Relaxed surfaces of Cu3K3S7W2 (P21)

Miller indices refer to the conventional cell with roughly a = 44.4 Å, b = 6.3 Å, c = 5.5 Å, beta = 91.2°. A slab's termination, or an adsorbate's site, needn't be the most stable one. Unless it was free, the lattice is the bulk crystal's, which may come from another functional.

A (100) slab (12 Cu, 12 K, 28 S and 8 W atoms), relaxed in r2SCAN:
60
Lattice="5.4559 0 0 0 6.3558 0 0 0 56.5126" pbc="T T F"
S 2.246 1.329 7.785
S 4.973 2.919 7.78
S 2.247 4.504 7.783
S 4.972 6.094 7.784
W 4.071 1.332 9.349
W 1.333 2.919 9.349
W 1.339 6.093 9.345
W 4.068 4.502 9.353
S 2.246 1.331 10.912
S 4.973 2.918 10.922
S 2.246 4.502 10.914
S 4.972 6.094 10.914
K 1.363 6.044 13.85
S 4.092 4.566 14.466
Cu 2.733 3.157 15.321
Cu 5.453 3.159 15.323
S 1.364 1.761 16.202
K 4.092 0.247 16.964
K 1.365 3.445 18.882
S 4.093 4.942 19.664
Cu 0.001 0.004 20.51
Cu 2.728 0.004 20.51
S 1.365 1.421 21.357
K 4.093 2.917 22.135
K 1.364 6.095 24.048
S 4.092 4.598 24.826
Cu 0 3.181 25.674
Cu 2.728 3.181 25.674
S 1.364 1.765 26.522
K 4.092 0.267 27.299
K 1.364 3.445 29.214
S 4.092 4.942 29.99
Cu 0 0.003 30.838
Cu 2.728 0.003 30.838
S 1.364 1.42 31.687
K 4.092 2.918 32.464
K 1.363 6.095 34.378
S 4.091 4.599 35.155
Cu 2.727 3.182 36.003
Cu 5.455 3.182 36.003
S 1.363 1.764 36.849
K 4.091 0.267 37.631
K 1.364 3.424 39.549
S 4.091 4.939 40.31
Cu 0.003 6.337 41.19
Cu 2.722 6.335 41.192
S 1.364 1.389 42.047
K 4.093 2.866 42.663
S 3.21 1.325 45.599
S 0.484 2.917 45.598
S 3.21 4.509 45.601
S 0.483 6.096 45.59
W 1.388 1.325 47.16
W 4.117 2.915 47.168
W 1.385 4.51 47.164
W 4.123 6.097 47.164
S 3.209 1.326 48.729
S 0.484 2.916 48.729
S 3.21 4.507 48.728
S 0.483 6.097 48.733
